Relaxed surfaces of Ti3LiC2O2 (R-3m)

Miller indices refer to the conventional cell with roughly a = 3.0 Å, c = 29.5 Å. A slab's termination, or an adsorbate's site, needn't be the most stable one. Unless it was free, the lattice is the bulk crystal's, which may come from another functional.

A (0001) slab (8 C, 4 Li, 8 O and 12 Ti atoms), relaxed in r2SCAN:
32
Lattice="3.0048 0 0 0 5.2045 0 0 0 34.401" pbc="T T F"
Li 0 5.171 7.761
O 1.502 0.802 8.593
O 0 3.525 8.696
Ti 0 1.768 9.777
Ti 1.502 4.315 9.842
C 0 0.016 11
C 1.502 2.591 10.985
Ti 1.502 0.868 12.269
Ti 0 3.469 12.281
C 0 1.736 13.557
C 1.502 4.338 13.558
Ti 0 0.004 14.737
Ti 1.502 2.606 14.741
O 1.502 0.866 15.907
O 0 3.467 15.906
Li 0 1.732 17.2
Li 1.502 4.34 17.201
O 0 0.001 18.494
O 1.502 2.605 18.495
Ti 1.502 0.863 19.664
Ti 0 3.466 19.66
C 0 1.734 20.843
C 1.502 4.336 20.844
Ti 1.502 2.603 22.12
Ti 0 5.203 22.132
C 1.502 0.852 23.401
C 0 3.481 23.416
Ti 0 1.757 24.559
Ti 1.502 4.304 24.624
O 1.502 2.547 25.705
O 0 0.065 25.808
Li 1.502 0.901 26.64

A (0001) slab (4 C, 2 Li, 4 O and 6 Ti atoms), relaxed in r2SCAN with the first 8 atoms held:
16
Lattice="3.0048 0 0 -1.5024 2.6022 0 0 0 33.1072" pbc="T T F"
C 1.502 0.867 12.264
Ti 0 1.735 13.446
O 0 0 14.613
Li 1.502 0.867 15.907
O 0 1.735 17.201
Ti 0 0 18.367
C 1.502 0.867 19.55
Ti 0 1.735 20.832
O 0 0 7.496
Ti 1.502 0.867 8.405
C 0 1.735 9.716
Ti 0 0 10.957
C 0 0 22.126
Ti 1.502 0.867 23.251
O 0 1.735 24.589
Li 0 0 25.442
